Relaxed structures from a DFT study of these cases:
- the reaction O-H* + HfCp(NMe2)3 → O-Hf(C5H5)(NMe2)2* + HNMe2 (HfCp(NMe2)3 = (cyclopentadienyl)tris(dimethylamido)hafnium) at a full inhibitor layer of acetic acid (bound by AcOH + OH* → C2H3O2* + H2O; 3.4 per nm²), less one molecule per cell, on amorphous SiO2 with 4.1 OH per nm²
- (cyclopentadienyl)tris(dimethylamido)hafnium adsorbed on a full inhibitor layer of acetic acid (bound by AcOH + OH* → C2H3O2* + H2O; 3.4 per nm²), less one molecule per cell, on amorphous SiO2 with 4.1 OH per nm²
- the reaction [C2H3O2]* + HfCp(NMe2)3 → NMe2* + [C2H3O2]Hf(C5H5)(NMe2)2 (HfCp(NMe2)3 = (cyclopentadienyl)tris(dimethylamido)hafnium) at a full inhibitor layer of acetic acid (bound by AcOH + OH* → C2H3O2* + H2O; 3.4 per nm²) on amorphous SiO2 with 4.1 OH per nm²
- the reaction [C2H3O2]* + HfCp(NMe2)3 → NMe2* + [C2H3O2]Hf(C5H5)(NMe2)2 (HfCp(NMe2)3 = (cyclopentadienyl)tris(dimethylamido)hafnium) at a full inhibitor layer of acetic acid (bound by AcOH + OH* → C2H3O2* + H2O; 3.4 per nm²), less one molecule per cell, on amorphous SiO2 with 4.1 OH per nm²
- the reaction O-H* + HfCp(NMe2)3 → O-Hf(C5H5)(NMe2)2* + HNMe2 (HfCp(NMe2)3 = (cyclopentadienyl)tris(dimethylamido)hafnium) at a full inhibitor layer of acetic acid (bound by AcOH + OH* → C2H3O2* + H2O; 3.4 per nm²) on amorphous SiO2 with 4.1 OH per nm²
- (cyclopentadienyl)tris(dimethylamido)hafnium adsorbed on a full inhibitor layer of acetic acid (bound by AcOH + OH* → C2H3O2* + H2O; 3.4 per nm²) on amorphous SiO2 with 4.1 OH per nm²

They can include metastable forms and reference structures, such as a clean host or a free molecule. Learned potentials proposed many of the starting structures, and made any amorphous part.

A slab (C21H45HfN3O65Si29), relaxed in r2SCAN+rVV10 with the first 34 atoms held:
164
Lattice="12.0481 0 0 -0.1842 12.0409 0 0 0 30" pbc="T T F"
H 6.495 8.504 6
H 1.397 2.37 6.221
H 5.891 4.253 6.189
H 11.44 11.547 6.236
O 0.269 11.591 6.618
O 0.771 2.226 6.933
O 8.161 3.645 7.092
H 10.633 4.226 7.212
Si 6.606 3.958 7.436
Si 6.571 8.685 7.449
Si 0.771 0.764 7.654
O 7.192 10.182 7.744
H 2.94 4.14 7.884
Si 9.444 3.98 8.027
O 5.941 2.668 8.148
O 7.549 7.546 8.092
O 5.076 8.57 8.086
O 2.237 0.405 8.21
O 6.488 5.182 8.481
O 9.145 0.083 8.704
O 11.695 0.874 8.784
O 9.067 5.368 8.81
O 3.884 10.753 8.875
O 9.703 2.679 8.951
Si 7.654 6.183 8.968
Si 7.948 10.878 9.001
Si 3.326 0.06 9.346
Si 10.2 1.178 9.301
Si 4.285 9.267 9.312
O 8.806 9.659 9.647
O 2.968 8.441 9.835
O 6.863 11.426 10.101
O 5.329 9.28 10.562
O 2.308 11.819 10.685
Si 2.997 4.292 9.329
O 2.976 5.885 9.487
O 4.472 1.164 9.66
Si 5.351 2.522 9.656
O 4.372 3.751 9.987
O 1.791 3.549 10.118
O 7.306 6.455 10.521
Si 2.836 7.028 10.59
O 6.54 2.649 10.762
O 10.333 1.103 10.908
Si 9.2 9.472 11.215
O 1.406 6.812 11.322
O 10.69 9.982 11.486
O 11.741 3.281 11.565
O 4.133 7.038 11.584
Si 1.314 3.305 11.653
O 9.001 7.962 11.739
Si 7.108 11.484 11.711
O 9.047 3.177 11.77
Si 10.463 2.371 11.923
Si 4.97 8.404 11.922
Si 7.597 2.467 11.967
Si 7.662 7.078 11.961
Si 1.994 0.287 12.132
O 7.899 0.884 12.073
O 8.197 10.377 12.091
O 1.965 1.918 12.213
O 0.301 11.815 12.289
O 6.405 7.958 12.524
O 1.76 4.577 12.576
O 5.881 11.253 12.746
Si 1.216 6.1 12.784
Si 11.423 10.611 12.78
O 4.002 9.241 12.905
O 7.962 5.926 13.043
O 2.748 11.589 13.223
O 10.746 1.831 13.418
O 7.048 2.868 13.447
O 11.746 6.08 13.382
O 0.245 9.378 13.357
O 1.958 7.209 13.732
O 10.339 11.251 13.836
Si 3.347 10.284 13.966
H 5.578 4.907 14.073
Si 10.234 0.7 14.434
H 5.038 6.537 14.437
Si 1.151 8.485 14.359
Si 5.889 11.377 14.383
Si 8.537 5.729 14.537
O 9.163 4.25 14.638
O 6.129 0.877 14.802
O 8.703 1.079 14.781
Si 7.332 1.942 14.759
C 5.178 5.541 14.866
Si 11.282 6.515 14.89
O 9.702 6.829 14.856
O 2.283 9.492 14.91
O 7.152 10.479 14.949
O 4.523 10.765 14.951
O 0.963 0.219 15.219
H 4.221 5.157 15.213
O 1.507 4.78 15.361
O 0.079 7.82 15.394
H 9.375 3.923 15.542
O 7.407 6.03 15.681
H 9.466 9.587 15.679
O 10.952 0.747 15.927
O 11.479 5.314 16.009
C 6.139 5.636 16.006
C 0.177 0.326 16.126
O 7.156 2.821 16.128
C 0.581 4.601 16.115
C 7.661 10.577 16.211
H 8.254 8.554 16.402
C 8.707 9.546 16.461
H 5.162 8.47 16.709
H 2.724 6.832 16.891
O 7.285 11.411 16.995
O 9.14 3.203 17.096
C 7.963 2.941 17.209
H 1.403 2.973 17.19
H 11.647 3.06 17.191
C 0.532 3.622 17.232
O 5.871 5.447 17.16
H 3.636 9.132 17.317
H 9.145 9.693 17.444
C 4.703 9.037 17.539
H 5.126 10.05 17.512
C 0.267 12.026 17.553
H 1.333 11.88 17.704
H 11.789 11.096 17.788
C 2.377 6.529 17.868
H 0.056 0.75 18.22
H 0.537 4.179 18.173
H 0.585 7.807 18.194
H 3.876 4.993 18.425
H 6.861 7.67 18.387
H 6.853 1.721 18.511
C 7.237 2.743 18.488
H 6.385 3.424 18.509
C 1.25 7.035 18.554
C 2.981 5.539 18.683
N 4.928 8.408 18.822
C 6.341 8.311 19.116
H 6.818 9.303 19.087
H 7.897 2.925 19.331
C 1.158 6.361 19.798
C 2.224 5.434 19.873
Hf 3.34 7.721 19.887
H 2.737 11.472 19.924
H 6.496 7.888 20.109
H 0.565 10.517 20.137
H 4.18 10.505 20.286
N 2.364 9.445 20.419
H 0.407 6.52 20.558
H 0.363 8.819 20.607
C 3.138 10.668 20.562
H 2.435 4.78 20.705
H 5.159 5.5 20.666
C 0.982 9.704 20.753
N 4.269 7.161 21.609
H 3.11 11.041 21.598
C 5.056 5.947 21.66
H 0.872 10.02 21.802
H 6.074 6.147 22.029
H 4.612 5.191 22.327
C 4.177 7.786 22.91
H 3.579 8.696 22.853
H 5.172 8.052 23.298
H 3.712 7.117 23.652

A slab (C21H45HfN3O65Si29), relaxed in r2SCAN+rVV10 with the first 34 atoms held:
164
Lattice="12.0481 0 0 -0.1842 12.0409 0 0 0 30" pbc="T T F"
H 6.495 8.504 6
H 1.397 2.37 6.221
H 5.891 4.253 6.189
H 11.44 11.547 6.236
O 0.269 11.591 6.618
O 0.771 2.226 6.933
O 8.161 3.645 7.092
H 10.633 4.226 7.212
Si 6.606 3.958 7.436
Si 6.571 8.685 7.449
Si 0.771 0.764 7.654
O 7.192 10.182 7.744
H 2.94 4.14 7.884
Si 9.444 3.98 8.027
O 5.941 2.668 8.148
O 7.549 7.546 8.092
O 5.076 8.57 8.086
O 2.237 0.405 8.21
O 6.488 5.182 8.481
O 9.145 0.083 8.704
O 11.695 0.874 8.784
O 9.067 5.368 8.81
O 3.884 10.753 8.875
O 9.703 2.679 8.951
Si 7.654 6.183 8.968
Si 7.948 10.878 9.001
Si 3.326 0.06 9.346
Si 10.2 1.178 9.301
Si 4.285 9.267 9.312
O 8.806 9.659 9.647
O 2.968 8.441 9.835
O 6.863 11.426 10.101
O 5.329 9.28 10.562
O 2.308 11.819 10.685
Si 3.003 4.299 9.331
O 2.995 5.893 9.48
O 4.473 1.164 9.66
Si 5.352 2.52 9.656
O 4.374 3.749 9.988
O 1.796 3.584 10.143
O 7.305 6.458 10.519
Si 2.843 7.027 10.591
O 6.542 2.643 10.764
O 10.341 1.106 10.907
Si 9.201 9.474 11.214
O 1.416 6.791 11.326
O 10.688 9.994 11.478
O 11.746 3.288 11.578
O 4.135 7.04 11.589
Si 1.319 3.317 11.673
O 9.004 7.964 11.739
Si 7.111 11.484 11.709
O 9.05 3.18 11.764
Si 10.466 2.375 11.922
Si 4.971 8.407 11.925
Si 7.606 2.461 11.963
Si 7.663 7.08 11.96
Si 2.003 0.292 12.135
O 7.913 0.88 12.071
O 8.196 10.375 12.092
O 1.971 1.924 12.215
O 0.314 11.812 12.299
O 6.407 7.958 12.527
O 1.757 4.573 12.63
O 5.879 11.262 12.738
Si 1.223 6.107 12.8
Si 11.432 10.605 12.775
O 4.003 9.246 12.905
O 7.966 5.922 13.035
O 2.774 11.609 13.219
O 0.238 9.361 13.341
O 10.734 1.827 13.416
O 7.064 2.854 13.447
O 11.757 6.068 13.411
O 1.959 7.22 13.742
O 10.357 11.245 13.843
H 5.665 4.857 14.036
Si 3.35 10.293 13.965
Si 10.244 0.691 14.434
Si 1.152 8.498 14.37
Si 5.891 11.366 14.376
Si 8.536 5.739 14.534
H 4.957 6.406 14.467
O 9.172 4.265 14.652
O 6.146 0.861 14.812
O 8.712 1.054 14.803
Si 7.347 1.926 14.757
O 9.692 6.849 14.845
C 5.207 5.414 14.855
Si 11.273 6.543 14.899
O 2.262 9.535 14.894
O 7.167 10.458 14.906
O 4.531 10.759 14.953
O 0.999 0.361 15.191
H 4.294 4.924 15.185
O 0.064 7.846 15.395
H 9.366 3.951 15.563
O 1.553 4.926 15.59
H 9.449 9.619 15.609
O 7.399 6.044 15.67
O 10.969 0.763 15.924
C 6.156 5.57 15.998
C 0.221 0.426 16.108
O 7.191 2.812 16.118
O 11.452 5.364 16.052
C 0.567 4.699 16.249
C 7.595 10.492 16.199
H 8.358 8.537 16.444
C 8.736 9.562 16.431
H 5.292 8.377 16.849
H 3.432 6.433 16.87
O 7.071 11.196 17.027
H 11.656 3.031 17.125
O 9.142 3.236 17.132
C 7.99 2.873 17.213
O 5.896 5.375 17.154
C 0.451 3.689 17.338
C 3.319 7.429 17.269
C 4.299 8.448 17.268
H 1.381 3.136 17.433
H 9.207 9.781 17.385
C 0.536 0.123 17.535
H 1.612 0.089 17.677
H -0.064 11.178 17.764
C 2.169 7.934 17.917
C 3.755 9.587 17.91
H 1.245 7.402 18.089
H 4.269 10.525 18.059
H 0.062 0.84 18.204
H 0.215 4.193 18.277
C 2.44 9.266 18.314
H 7.11 1.385 18.39
C 7.294 2.461 18.455
H 6.325 2.959 18.504
H 3.749 4.256 18.495
H 6.72 7.458 18.581
H 2.347 5.291 18.802
H 7.395 9.065 18.947
H 1.766 9.908 18.858
H 7.898 2.691 19.327
C 3.206 4.814 19.274
C 6.993 8.141 19.391
Hf 3.989 7.824 19.718
H 5.801 4.611 19.858
N 4.051 5.794 19.918
H 2.818 4.083 20
H 7.811 7.661 19.95
N 5.863 8.413 20.256
C 5.164 5.138 20.582
H 3.154 10.453 20.866
H 5.783 5.865 21.109
H 6.65 10.212 21.052
H 4.808 4.396 21.312
N 2.924 8.418 21.353
C 6.256 9.236 21.377
H 1.549 10.032 21.495
C 2.627 9.815 21.582
H 7.052 8.752 21.964
H 5.409 9.41 22.041
H 2.511 6.532 22.158
C 2.276 7.581 22.339
H 1.18 7.697 22.316
H 2.939 10.132 22.588
H 2.602 7.837 23.358

A slab (C21H45HfN3O65Si29), relaxed in r2SCAN+rVV10 with the first 34 atoms held:
164
Lattice="12.0481 0 0 -0.1842 12.0409 0 0 0 30" pbc="T T F"
H 6.495 8.504 6
H 1.397 2.37 6.221
H 5.891 4.253 6.189
H 11.44 11.547 6.236
O 0.269 11.591 6.618
O 0.771 2.226 6.933
O 8.161 3.645 7.092
H 10.633 4.226 7.212
Si 6.606 3.958 7.436
Si 6.571 8.685 7.449
Si 0.771 0.764 7.654
O 7.192 10.182 7.744
H 2.94 4.14 7.884
Si 9.444 3.98 8.027
O 5.941 2.668 8.148
O 7.549 7.546 8.092
O 5.076 8.57 8.086
O 2.237 0.405 8.21
O 6.488 5.182 8.481
O 9.145 0.083 8.704
O 11.695 0.874 8.784
O 9.067 5.368 8.81
O 3.884 10.753 8.875
O 9.703 2.679 8.951
Si 7.654 6.183 8.968
Si 7.948 10.878 9.001
Si 3.326 0.06 9.346
Si 10.2 1.178 9.301
Si 4.285 9.267 9.312
O 8.806 9.659 9.647
O 2.968 8.441 9.835
O 6.863 11.426 10.101
O 5.329 9.28 10.562
O 2.308 11.819 10.685
Si 2.997 4.291 9.329
O 2.976 5.884 9.489
O 4.473 1.164 9.66
Si 5.352 2.521 9.656
O 4.373 3.75 9.988
O 1.791 3.546 10.117
O 7.307 6.455 10.521
Si 2.835 7.028 10.59
O 6.544 2.647 10.759
O 10.335 1.103 10.909
Si 9.198 9.472 11.216
O 1.403 6.815 11.32
O 10.687 9.986 11.488
O 11.743 3.281 11.57
O 4.131 7.038 11.585
Si 1.316 3.305 11.653
O 9.003 7.96 11.74
Si 7.107 11.484 11.711
O 9.048 3.176 11.771
Si 10.465 2.37 11.925
Si 4.97 8.403 11.922
Si 7.599 2.466 11.966
Si 7.662 7.077 11.961
Si 1.992 0.287 12.132
O 7.901 0.883 12.075
O 8.192 10.373 12.092
O 1.966 1.918 12.213
O 0.3 11.816 12.291
O 6.405 7.957 12.524
O 1.765 4.579 12.573
O 5.878 11.257 12.745
Si 1.219 6.101 12.782
Si 11.42 10.613 12.783
O 4.003 9.24 12.906
O 7.96 5.926 13.045
O 2.748 11.588 13.222
O 10.743 1.829 13.421
O 7.046 2.869 13.443
O 11.75 6.076 13.382
O 0.241 9.379 13.359
O 1.959 7.211 13.728
O 10.332 11.251 13.837
Si 3.347 10.283 13.964
H 5.579 4.882 14.133
Si 10.228 0.7 14.437
Si 1.151 8.486 14.357
Si 5.887 11.379 14.381
Si 8.54 5.733 14.539
H 5.031 6.517 14.463
O 9.159 4.251 14.645
O 6.126 0.88 14.8
O 8.699 1.086 14.788
Si 7.328 1.947 14.757
C 5.183 5.533 14.916
Si 11.287 6.513 14.889
O 9.708 6.83 14.85
O 2.283 9.492 14.908
O 7.149 10.48 14.946
O 4.521 10.768 14.951
O 0.952 0.198 15.22
H 4.231 5.151 15.281
O 1.516 4.799 15.363
O 0.085 7.817 15.395
H 9.363 3.923 15.55
O 7.419 6.046 15.687
H 9.447 9.579 15.72
O 10.947 0.743 15.931
O 11.483 5.313 16.009
C 6.157 5.661 16.04
C 0.168 0.31 16.129
O 7.147 2.832 16.122
C 0.591 4.609 16.116
C 7.63 10.565 16.221
H 8.219 8.539 16.407
C 8.67 9.53 16.485
H 5.027 8.612 16.815
H 2.655 6.941 16.931
O 7.236 11.392 17.003
O 9.127 3.204 17.103
C 7.951 2.934 17.208
H 1.413 2.965 17.165
H 11.659 3.077 17.211
C 0.552 3.627 17.231
O 5.906 5.503 17.204
H 3.474 9.252 17.38
H 9.086 9.668 17.48
C 4.54 9.188 17.624
H 4.943 10.209 17.581
C 0.259 12.007 17.554
H 1.323 11.839 17.699
H 11.764 11.089 17.795
C 2.316 6.598 17.899
H 0.069 0.742 18.221
H 0.59 4.18 18.173
H 0.437 7.744 18.218
H 6.849 1.677 18.477
C 7.225 2.704 18.481
H 6.366 3.375 18.517
H 3.914 5.164 18.453
H 6.714 7.892 18.54
C 1.15 7.016 18.577
C 2.979 5.641 18.708
N 4.754 8.591 18.924
C 6.164 8.538 19.244
H 6.619 9.54 19.196
H 7.883 2.869 19.328
C 1.089 6.32 19.81
C 2.217 5.468 19.887
Hf 3.174 7.821 19.944
H 2.352 11.541 20.021
H 0.225 10.445 20.15
H 6.314 8.144 20.251
H 3.84 10.641 20.384
N 2.083 9.481 20.453
H 0.32 6.415 20.562
H 0.123 8.731 20.594
C 2.785 10.741 20.644
H 2.463 4.818 20.714
H 5.096 5.707 20.782
C 0.682 9.65 20.763
N 4.086 7.315 21.691
H 2.718 11.082 21.69
C 4.95 6.158 21.769
H 0.534 9.944 21.814
H 5.947 6.428 22.149
H 4.546 5.382 22.44
H 3.258 8.803 22.91
C 3.92 7.939 22.985
H 4.885 8.281 23.392
H 3.489 7.242 23.722

A slab (C10H22O65Si29), relaxed in r2SCAN+rVV10 with the first 34 atoms held:
126
Lattice="12.0481 0 0 -0.1842 12.0409 0 0 0 27.5" pbc="T T F"
H 6.495 8.504 6
H 1.397 2.37 6.221
H 5.891 4.253 6.189
H 11.44 11.547 6.235
O 0.269 11.591 6.618
O 0.771 2.226 6.933
O 8.161 3.645 7.092
H 10.633 4.226 7.212
Si 6.606 3.958 7.436
Si 6.571 8.685 7.449
Si 0.771 0.764 7.654
O 7.192 10.182 7.743
H 2.94 4.14 7.884
Si 9.444 3.98 8.027
O 5.941 2.668 8.148
O 7.549 7.546 8.092
O 5.076 8.57 8.086
O 2.237 0.405 8.21
O 6.488 5.182 8.481
O 9.145 0.083 8.704
O 11.695 0.874 8.784
O 9.067 5.368 8.81
O 3.884 10.753 8.875
O 9.703 2.679 8.951
Si 7.654 6.183 8.968
Si 7.948 10.878 9
Si 3.326 0.06 9.347
Si 10.2 1.178 9.301
Si 4.285 9.267 9.312
O 8.806 9.659 9.647
O 2.968 8.441 9.835
O 6.863 11.426 10.101
O 5.329 9.28 10.562
O 2.308 11.819 10.685
Si 3.003 4.295 9.33
O 2.994 5.889 9.477
O 4.472 1.164 9.658
Si 5.353 2.52 9.656
O 4.376 3.75 9.988
O 1.796 3.566 10.131
O 7.306 6.457 10.519
Si 2.841 7.025 10.585
O 6.543 2.643 10.763
O 10.337 1.104 10.908
Si 9.199 9.472 11.216
O 1.408 6.791 11.309
O 10.687 9.988 11.486
O 11.745 3.28 11.571
O 4.134 7.038 11.584
Si 1.318 3.308 11.663
O 9.004 7.961 11.738
Si 7.107 11.484 11.711
O 9.049 3.177 11.763
Si 10.464 2.371 11.924
Si 4.971 8.405 11.922
Si 7.602 2.463 11.966
Si 7.663 7.077 11.96
Si 1.997 0.286 12.135
O 7.907 0.881 12.073
O 8.192 10.373 12.09
O 1.97 1.918 12.213
O 0.305 11.814 12.294
O 6.408 7.959 12.522
O 1.758 4.572 12.603
O 5.878 11.263 12.746
Si 1.219 6.101 12.781
Si 11.424 10.611 12.781
O 4.005 9.243 12.904
O 7.963 5.92 13.035
O 2.756 11.591 13.224
O 10.739 1.828 13.419
O 7.054 2.861 13.446
O 11.751 6.071 13.386
O 0.241 9.375 13.355
O 1.958 7.221 13.713
O 10.343 11.249 13.842
Si 3.35 10.283 13.969
H 5.595 4.811 14.083
H 5.093 6.475 14.329
Si 10.232 0.696 14.437
Si 1.152 8.487 14.357
Si 5.889 11.375 14.385
Si 8.539 5.715 14.529
O 9.188 4.244 14.613
O 6.13 0.876 14.807
O 8.702 1.069 14.792
Si 7.335 1.939 14.761
C 5.191 5.505 14.823
O 9.699 6.822 14.85
Si 11.279 6.518 14.886
O 2.278 9.5 14.906
O 7.16 10.475 14.93
O 4.528 10.757 14.957
O 0.976 0.276 15.225
H 4.214 5.173 15.167
O 0.079 7.818 15.39
H 9.396 3.907 15.513
O 1.566 4.917 15.476
O 7.411 5.993 15.675
H 9.448 9.593 15.723
O 10.952 0.756 15.929
O 11.478 5.319 16.015
C 6.121 5.641 15.985
C 0.189 0.375 16.132
O 7.165 2.83 16.124
C 0.61 4.673 16.172
C 7.602 10.533 16.221
H 8.243 8.521 16.398
C 8.668 9.524 16.483
O 7.153 11.316 17.017
O 9.163 3.199 17.071
O 5.82 5.514 17.137
C 7.979 2.97 17.197
H 11.717 3.054 17.167
H 1.471 3.074 17.267
C 0.562 3.671 17.273
H 9.076 9.666 17.48
C 0.476 0.075 17.565
H 1.364 12.039 17.723
H 11.871 11.159 17.811
H 0.03 0.826 18.216
H 0.469 4.196 18.227
H 6.822 1.837 18.54
C 7.252 2.84 18.483
H 6.43 3.559 18.485
H 7.925 3.02 19.317

A slab (C21H45HfN3O65Si29), relaxed in r2SCAN+rVV10 with the first 34 atoms held:
164
Lattice="12.0481 0 0 -0.1842 12.0409 0 0 0 30" pbc="T T F"
H 6.495 8.504 6
H 1.397 2.37 6.221
H 5.891 4.253 6.189
H 11.44 11.547 6.236
O 0.269 11.591 6.618
O 0.771 2.226 6.933
O 8.161 3.645 7.092
H 10.633 4.226 7.212
Si 6.606 3.958 7.436
Si 6.571 8.685 7.449
Si 0.771 0.764 7.654
O 7.192 10.182 7.744
H 2.94 4.14 7.884
Si 9.444 3.98 8.027
O 5.941 2.668 8.148
O 7.549 7.546 8.092
O 5.076 8.57 8.086
O 2.237 0.405 8.21
O 6.488 5.182 8.481
O 9.145 0.083 8.704
O 11.695 0.874 8.784
O 9.067 5.368 8.81
O 3.884 10.753 8.875
O 9.703 2.679 8.951
Si 7.654 6.183 8.968
Si 7.948 10.878 9.001
Si 3.326 0.06 9.346
Si 10.2 1.178 9.301
Si 4.285 9.267 9.312
O 8.806 9.659 9.647
O 2.968 8.441 9.835
O 6.863 11.426 10.101
O 5.329 9.28 10.562
O 2.308 11.819 10.685
Si 3.028 4.31 9.324
O 3.089 5.905 9.428
O 4.476 1.159 9.659
Si 5.355 2.512 9.65
O 4.379 3.735 9.998
O 1.808 3.641 10.158
Si 2.862 7.015 10.55
O 7.368 6.379 10.564
O 6.558 2.642 10.737
O 10.319 1.083 10.911
O 1.396 6.732 11.182
Si 9.189 9.453 11.219
O 11.746 3.255 11.545
O 10.681 9.976 11.477
O 4.11 7.045 11.595
O 9.072 3.182 11.722
Si 1.312 3.334 11.67
Si 7.105 11.478 11.707
O 8.99 7.949 11.758
Si 10.469 2.358 11.91
Si 7.621 2.485 11.931
Si 4.957 8.416 11.925
Si 7.67 7.031 12.024
Si 1.965 0.295 12.12
O 7.867 0.893 12.11
O 8.202 10.383 12.085
O 1.969 1.939 12.215
O 0.253 11.868 12.259
O 6.393 7.944 12.48
O 1.662 4.601 12.654
Si 1.149 6.163 12.684
O 5.854 11.201 12.689
Si 11.385 10.652 12.763
O 3.987 9.276 12.885
O 11.663 6.217 13.231
O 2.676 11.582 13.222
O 7.945 6.007 13.263
O 10.7 1.877 13.441
O 7.137 2.981 13.406
O 0.205 9.453 13.393
O 1.906 7.287 13.584
O 10.262 11.305 13.776
H 4.476 6.331 14.033
Si 3.323 10.289 13.97
Si 1.135 8.516 14.337
Si 5.843 11.385 14.317
Si 10.169 0.72 14.433
O 6.076 0.926 14.573
H 5.868 5.377 14.58
Si 7.269 1.969 14.666
O 8.672 1.192 14.842
Si 11.222 6.589 14.766
H 4.558 3.029 14.868
C 5.168 6.163 14.86
Si 8.195 6.384 14.872
O 9.697 7.029 14.856
O 2.269 9.495 14.908
O 7.171 10.618 14.91
O 4.454 10.907 14.924
H 0.909 2.662 15.24
C 5.796 7.484 15.222
O 7.14 7.625 15.16
O 0.856 0.061 15.252
O 0.092 7.8 15.356
O 5.117 8.435 15.506
O 11.446 5.18 15.626
O 1.648 5.302 15.64
H 4.562 5.845 15.707
C 0.643 4.657 15.802
H 9.46 10.012 15.817
O 10.864 0.675 15.939
O 7 2.841 16.026
C 4.556 2.94 15.956
C 0.628 3.209 16.145
O 8.064 5.363 16.077
C 0.06 0.173 16.151
H 4.355 1.891 16.185
C 7.5 10.773 16.224
H 3.788 3.582 16.377
H 11.696 2.877 16.465
C 5.876 3.326 16.532
C 8.711 9.996 16.609
H 8.417 8.953 16.741
H 1.381 2.999 16.903
O 6.857 11.485 16.954
H 9.132 3.554 17.059
H 10.549 6.748 17.275
H 3.991 7.204 17.378
O 5.962 4.075 17.49
H 9.101 10.381 17.548
C 0.112 11.834 17.572
H 5.521 8.935 17.746
H 1.165 11.622 17.732
H 11.576 10.936 17.792
H 10.835 4.725 18.022
H 4.304 5.564 18
N 9.065 3.589 18.074
C 4.517 6.621 18.148
N 5.945 6.899 18.121
H 10.423 8.316 18.076
H 11.99 0.574 18.245
H 9.369 1.487 18.203
H 7.675 1.99 18.209
Hf 7.535 5.585 18.17
C 10.332 7.23 18.224
C 6.1 8.315 18.44
H 7.14 8.623 18.385
C 8.669 2.254 18.557
H 11.059 3.062 18.61
C 10.391 3.932 18.615
N 9.023 6.862 18.69
H 11.117 6.941 18.94
H 4.086 6.917 19.115
H 5.74 8.523 19.459
H 8.667 2.254 19.645
H 10.287 4.285 19.639
H 6.734 3.501 19.725
H 8.788 8.585 19.896
C 8.755 7.489 19.981
C 6.995 4.43 20.227
H 4.957 5.371 20.381
H 7.768 7.215 20.367
H 9.487 7.175 20.733
C 5.944 5.247 20.799
H 8.988 3.891 21.155
C 8.074 4.466 21.198
C 6.406 5.81 21.969
C 7.723 5.319 22.218
H 5.864 6.505 22.597
H 8.344 5.586 23.063

A slab (C19H38HfN2O65Si29), relaxed in r2SCAN+rVV10 with the first 34 atoms held:
154
Lattice="12.0481 0 0 -0.1842 12.0409 0 0 0 30" pbc="T T F"
H 6.495 8.504 6
H 1.397 2.37 6.221
H 5.891 4.253 6.189
H 11.44 11.547 6.235
O 0.269 11.591 6.618
O 0.771 2.226 6.933
O 8.161 3.645 7.092
H 10.633 4.226 7.212
Si 6.606 3.958 7.436
Si 6.571 8.685 7.449
Si 0.771 0.764 7.654
O 7.192 10.182 7.744
H 2.94 4.14 7.884
Si 9.444 3.98 8.027
O 5.941 2.668 8.148
O 7.549 7.546 8.092
O 5.076 8.57 8.086
O 2.237 0.405 8.21
O 6.488 5.182 8.481
O 9.145 0.083 8.704
O 11.695 0.874 8.784
O 9.067 5.368 8.81
O 3.884 10.753 8.875
O 9.703 2.679 8.951
Si 7.654 6.183 8.968
Si 7.948 10.878 9.001
Si 3.326 0.06 9.346
Si 10.2 1.178 9.301
Si 4.285 9.267 9.312
O 8.806 9.659 9.647
O 2.968 8.441 9.835
O 6.863 11.426 10.101
O 5.329 9.28 10.562
O 2.308 11.819 10.685
Si 3.02 4.304 9.321
O 3.057 5.899 9.44
Si 5.35 2.515 9.648
O 4.474 1.16 9.659
O 4.376 3.741 9.995
O 1.802 3.601 10.125
O 7.364 6.384 10.565
Si 2.849 7.017 10.558
O 6.556 2.646 10.728
O 10.329 1.093 10.911
O 1.389 6.753 11.21
Si 9.189 9.462 11.223
O 11.753 3.274 11.537
O 10.676 9.984 11.516
Si 1.322 3.325 11.649
O 4.109 7.043 11.591
O 9.07 3.2 11.689
Si 7.108 11.489 11.706
O 8.986 7.956 11.755
Si 10.468 2.382 11.894
Si 7.625 2.496 11.916
Si 4.954 8.411 11.92
Si 7.661 7.047 12.019
Si 1.967 0.293 12.122
O 7.873 0.905 12.1
O 8.202 10.393 12.088
O 1.968 1.931 12.2
O 0.265 11.847 12.288
O 6.389 7.958 12.485
O 1.725 4.595 12.599
Si 1.182 6.137 12.706
O 5.859 11.21 12.689
Si 11.368 10.662 12.81
O 3.999 9.255 12.91
O 2.696 11.587 13.22
O 7.915 6.044 13.281
O 11.702 6.141 13.275
O 10.679 1.916 13.427
O 7.143 3.005 13.382
O 0.159 9.452 13.47
O 1.919 7.292 13.593
O 10.266 11.35 13.821
Si 3.332 10.297 13.965
Si 5.852 11.419 14.317
Si 10.159 0.782 14.444
Si 1.136 8.508 14.356
O 6.052 0.963 14.541
H 4.684 3.272 14.505
H 5.613 5.876 14.48
H 4.223 6.98 14.583
Si 7.248 2.01 14.66
O 8.654 1.239 14.849
Si 11.254 6.544 14.793
O 9.74 7.027 14.818
Si 8.211 6.47 14.859
O 2.282 9.493 14.907
O 7.187 10.689 14.934
O 4.485 10.868 14.919
C 5.102 6.603 15.11
O 7.26 7.781 15.177
O 0.904 0.282 15.259
O 1.559 5.051 15.384
O 0.147 7.737 15.393
C 5.952 7.77 15.532
C 4.531 3.185 15.582
H 4.238 2.15 15.773
O 11.402 5.186 15.757
O 10.883 0.817 15.933
H 3.746 3.868 15.894
H 9.308 9.85 15.928
O 6.93 2.904 15.992
C 0.576 4.642 15.956
H 4.744 6.116 16.018
O 8.027 5.46 16.07
C 0.1 0.377 16.152
O 5.502 8.69 16.161
C 5.785 3.493 16.331
C 7.449 10.862 16.268
H 1.369 2.825 16.691
C 8.622 10.08 16.741
O 6.783 11.606 16.942
H 11.667 3.051 17.037
C 0.588 3.535 16.957
H 8.262 9.127 17.148
H 10.307 6.574 17.203
H 9.259 2.713 17.339
O 5.797 4.269 17.268
H 9.112 10.632 17.542
C 0.342 0.025 17.581
H 10.402 8.268 17.692
H 11.722 11.104 17.777
H 1.223 11.967 17.768
H 0.842 3.962 17.931
C 10.162 7.252 18.038
Hf 7.714 5.427 18.139
H 11.93 0.755 18.246
C 8.993 3.196 18.267
H 4.778 7.907 18.483
H 6.483 8.335 18.522
N 8.818 7.14 18.555
H 7.01 2.302 18.717
H 10.708 4.564 18.659
H 10.916 6.99 18.803
C 7.795 2.989 18.989
C 9.761 4.153 18.968
N 6.068 6.318 18.987
C 5.724 7.729 19.01
H 4.04 5.727 19.064
H 5.181 4.5 19.61
C 4.987 5.571 19.603
H 8.794 8.974 19.621
C 8.733 7.888 19.795
H 5.596 8.093 20.042
C 7.818 3.832 20.124
C 9.034 4.55 20.112
H 7.807 7.682 20.324
H 9.57 7.631 20.466
H 4.827 5.896 20.642
H 9.342 5.29 20.835
H 7.048 3.911 20.876
